Relaxed structures from a DFT study of gaseous SiCpCl2; name: dichloro(cyclopentadienyl)silicon

They can include metastable forms and fragments. An ion may have rearranged or come apart. Learned potentials proposed many of the starting structures.

The neutral form of SiCpCl2 (5 C, 2 Cl, 5 H and 1 Si atoms, doublet), relaxed in ωB97X-D3(BJ):
13
pbc="F F F"
Si -1.399 -1.345 0.269
C 0.79 0.947 -1.289
C 1.711 0.151 -0.48
C 1.075 -0.266 0.643
C -0.347 0.197 0.588
C -0.411 1.018 -0.662
H 1.039 1.407 -2.248
H 2.747 -0.069 -0.748
H 1.487 -0.879 1.447
H -0.75 0.661 1.504
H -1.307 1.537 -1.007
Cl -1.27 -2.583 1.906
Cl -3.366 -0.775 0.077

The cation of SiCpCl2 (5 C, 2 Cl, 5 H and 1 Si atoms, charge +1, singlet), relaxed in ωB97X-D3(BJ):
13
pbc="F F F"
Si -0.941 -1.147 0.502
C 0.535 0.898 -1.249
C 1.261 -0.161 -0.694
C 0.823 -0.411 0.646
C -0.275 0.604 0.906
C -0.385 1.363 -0.302
H 0.626 1.259 -2.274
H 2.006 -0.767 -1.217
H 1.414 -0.891 1.432
H -0.573 0.944 1.903
H -1.132 2.143 -0.469
Cl -1.572 -2.22 2.04
Cl -1.787 -1.616 -1.223

The anion of SiCpCl2 (5 C, 2 Cl, 5 H and 1 Si atoms, charge -1, singlet), relaxed in ωB97X-D3(BJ):
13
pbc="F F F"
Si -1.301 -1.455 -0.035
C 0.818 0.937 -1.269
C 1.708 0.123 -0.468
C 1.047 -0.259 0.674
C -0.335 0.224 0.596
C -0.384 1.05 -0.615
H 1.059 1.358 -2.25
H 2.725 -0.167 -0.749
H 1.429 -0.903 1.468
H -0.897 0.496 1.496
H -1.275 1.573 -0.967
Cl -1.275 -2.421 1.961
Cl -3.319 -0.558 0.156
